Relaxed surfaces of CaAl2SnAs4 (I-42m)

Miller indices refer to the conventional cell with roughly a = 6.0 Å, c = 11.8 Å. A slab's termination, or an adsorbate's site, needn't be the most stable one. Unless it was free, the lattice is the bulk crystal's, which may come from another functional.

A (110) slab (6 Al, 12 As, 3 Ca and 3 Sn atoms), relaxed in r2SCAN+rVV10:
24
Lattice="7.2972 0 0 -2.3576 6.9058 0 0 0 27.7559" pbc="T T F"
As 4.247 3.722 7.616
Al 5.194 2.236 9.227
Ca 5.031 6.298 9.198
Sn 2.373 3.926 9.368
As 1.992 6.551 9.545
As 0.282 2.318 9.98
As 3.923 2.639 11.383
Al 3.592 0.113 11.789
Al -0.958 3.423 11.849
As -1.03 5.914 11.794
As 0.053 2.527 13.878
Ca 2.791 3.404 13.878
As 2.329 6.234 13.878
Sn 4.907 6.811 13.878
Al -0.958 3.423 15.907
Al 3.592 0.113 15.967
As -1.03 5.914 15.962
As 3.923 2.639 16.373
As 0.282 2.318 17.776
As 1.992 6.551 18.211
Sn 2.373 3.926 18.388
Al 5.194 2.236 18.529
Ca 5.031 6.298 18.558
As 4.247 3.722 20.14

A (110) slab (6 Al, 12 As, 3 Ca and 3 Sn atoms), relaxed in r2SCAN+rVV10 with the first 8 atoms held:
24
Lattice="7.2972 0 0 -2.3576 6.9058 0 0 0 25.7525" pbc="T T F"
As 3.833 2.478 11.755
Al 3.649 0 11.875
Al -1.179 3.453 11.875
As -0.994 5.931 11.994
Sn 0 0 13.997
As -0.198 2.605 13.997
Ca 2.47 3.453 13.997
As 2.411 6.251 13.997
As -0.861 5.836 7.075
As 3.75 2.538 7.501
Al 3.375 0.07 8.087
Al 5.964 3.69 8.087
Ca -2.181 6.78 9.489
Sn 2.514 3.421 9.682
As -0.002 2.662 9.849
As 2.42 6.048 9.849
As -1.004 5.937 16.014
Al -1.169 3.436 16.124
Al 1.31 6.902 16.124
As 3.802 2.5 16.407
Sn 2.045 3.757 17.798
As -0.247 2.801 18.304
As 2.209 6.235 18.304
Ca -2.262 6.837 18.361

A (103) slab (16 Al, 32 As, 8 Ca and 8 Sn atoms), relaxed in r2SCAN+rVV10 with the first 22 atoms held:
64
Lattice="6.0037 0 0 0 21.5711 0 0 0 28.2352" pbc="T T F"
As 4.418 4.286 11.939
As 1.417 15.072 11.939
Ca 0 6.532 12.466
Ca 3.002 17.318 12.466
As 4.418 8.778 12.993
As 1.417 19.564 12.993
Al 0 10.672 13.292
Al 3.002 21.457 13.292
As 1.585 1.921 13.498
As 4.587 12.706 13.498
Sn 3.002 4.026 14.118
Sn 0 14.811 14.118
As 1.585 6.131 14.737
As 4.587 16.916 14.737
Al 3.002 8.165 14.944
Al 0 18.951 14.944
As 1.417 10.059 15.242
As 4.418 20.844 15.242
Ca 0 1.519 15.77
Ca 3.002 12.305 15.77
As 4.418 3.765 16.297
As 1.417 14.551 16.297
As 4.316 5.505 8.021
Sn 5.231 3.125 8.352
As 2.076 15.442 8.414
As 1.524 19.796 8.52
As 4.502 9.466 8.622
Ca 3.067 0.625 8.86
Al 5.613 7.362 8.938
Al 2.724 17.756 8.983
Ca 5.842 11.936 9.065
As 3.95 14.11 9.511
As 1.451 2.936 9.66
Al 2.919 4.92 10.01
Al 0.013 15.568 10.013
As 1.631 7.031 10.204
As 4.783 17.671 10.226
Sn 0.123 19.871 10.735
Sn 3.062 9.191 10.767
As 4.533 0.35 11.3
As 1.493 11.226 11.32
Al 0.003 2.344 11.636
Al 2.986 13.2 11.65
Al 5.988 5.637 16.585
Al 3.005 16.493 16.599
As 4.495 7.611 16.915
As 1.532 18.487 16.935
Sn 0.06 9.646 17.469
Sn 3.124 20.537 17.501
As 1.781 1.165 18.009
As 4.633 11.806 18.031
Al 3.015 3.269 18.222
Al 5.921 13.917 18.226
As 4.453 15.901 18.575
As 0.949 4.727 18.725
Ca 2.84 6.901 19.171
Al 5.726 1.081 19.253
Al 2.611 11.475 19.297
Ca 0.065 18.212 19.375
As 1.5 9.371 19.613
As 4.526 20.612 19.716
As 5.078 3.395 19.822
Sn 2.229 15.712 19.883
As 1.314 13.332 20.214

A (102) slab (10 Al, 20 As, 5 Ca and 5 Sn atoms), relaxed in r2SCAN+rVV10 with the first 8 atoms held:
40
Lattice="6.0037 0 0 0 16.8845 0 0 0 23.8536" pbc="T T F"
As 1.585 4.025 11.731
As 1.417 12.347 11.849
Al 3.002 1.989 11.927
Sn 3.002 6.21 11.927
Al 3.002 10.432 11.927
Ca 3.002 14.653 11.927
As 1.417 0.074 12.004
As 1.585 8.396 12.123
As 1.995 8.376 7.172
As 0.961 4.743 7.611
As 1.513 16.666 7.59
As 1.358 12.636 7.705
Ca 2.666 2.406 7.78
Al 2.685 6.265 8.235
Sn 2.81 10.533 8.18
Al 2.632 14.669 8.288
Ca 0.191 8.285 9.516
As 4.656 14.615 9.6
Sn 0.064 16.859 9.73
Al 0.042 4.097 9.8
As 4.51 6.053 9.818
Al 0.026 12.575 9.825
As 4.542 2.1 9.903
As 4.575 10.598 10.028
As 4.575 1.823 13.825
As 4.51 6.368 14.036
As 4.542 10.321 13.95
Al 0.026 16.731 14.029
Al 0.042 8.324 14.054
Sn 0.064 12.447 14.123
Ca 0.191 4.136 14.337
As 4.656 14.69 14.253
Al 2.685 6.156 15.619
Al 2.632 14.636 15.565
Sn 2.81 1.888 15.674
Ca 2.666 10.015 16.073
As 1.358 16.67 16.148
As 0.961 7.678 16.242
As 1.513 12.639 16.264
As 1.995 4.045 16.682

A (105) slab (20 Al, 40 As, 10 Ca and 10 Sn atoms), relaxed in r2SCAN+rVV10 with the first 26 atoms held:
80
Lattice="12.0075 0 0 -3.0019 16.1402 0 0 0 26.1911" pbc="T T F"
Al 3.002 14.44 11.44
Al 9.006 14.44 11.44
As -1.417 9.699 11.925
As 4.587 9.699 11.925
Ca 3.002 4.974 11.992
Ca 9.006 4.974 11.992
As 4.587 0.249 12.058
As 10.591 0.249 12.058
Al 0 11.648 12.544
Al 6.004 11.648 12.544
As 1.417 7.065 12.967
As 7.42 7.065 12.967
Sn 0 2.183 13.096
Sn 6.004 2.183 13.096
As -1.585 13.441 13.224
As 4.418 13.441 13.224
Al 3.002 8.857 13.647
Al 9.006 8.857 13.647
As 4.587 4.116 14.133
As 10.591 4.116 14.133
Ca 0 15.531 14.199
Ca 6.004 15.531 14.199
As 1.585 10.806 14.266
As 7.589 10.806 14.266
Al 0 6.065 14.751
Al 6.004 6.065 14.751
As 1.969 4.243 7.793
As 8.013 4.183 7.785
As 9.873 2.515 8.35
As 3.803 2.696 8.451
Al 8.713 6.304 8.745
As 1.428 8.43 8.655
As 7.559 8.426 8.657
Al 2.655 6.363 8.759
Ca 5.759 0.915 9.141
Al -0.127 3.794 9.244
Sn 0.613 14.551 9.155
Al 5.963 4.061 9.288
Sn 5.452 12.841 9.371
Ca 9.307 10.482 9.534
As -1.757 15.421 9.529
Ca 3.139 10.513 9.57
As 4.75 15.253 9.758
As 10.761 5.881 9.917
As 4.733 6.03 9.953
Al 2.728 1.199 10.298
Al 9.123 1.187 10.323
As 7.602 12.486 10.736
As 1.418 12.587 10.692
Sn 6.214 7.964 10.842
Sn 0.139 7.868 10.854
As 7.328 2.842 11.006
As 1.29 2.977 11.088
As 1.286 1.383 15.105
As 7.328 1.525 15.184
Sn 3.196 12.564 15.342
Sn 9.156 12.618 15.343
As -1.409 8.012 15.449
As 4.421 7.925 15.505
Al 2.72 3.164 15.897
Al 9.127 3.174 15.869
As 1.728 14.499 16.23
As 7.754 14.597 16.283
As 7.752 5.245 16.438
Ca 0.267 10.034 16.646
Ca 6.16 9.996 16.635
As 1.247 5.089 16.662
Sn 8.451 7.656 16.817
Al 5.966 0.314 16.905
Al 11.874 0.554 16.944
Ca 5.751 3.453 17.05
Sn 3.617 5.958 17.036
Al -0.337 14.147 17.429
Al 5.693 14.193 17.449
As -1.519 12.055 17.521
As 4.481 12.102 17.559
As 3.795 1.671 17.744
As 9.877 1.843 17.839
As 1.962 0.119 18.398
As 8.014 0.182 18.406
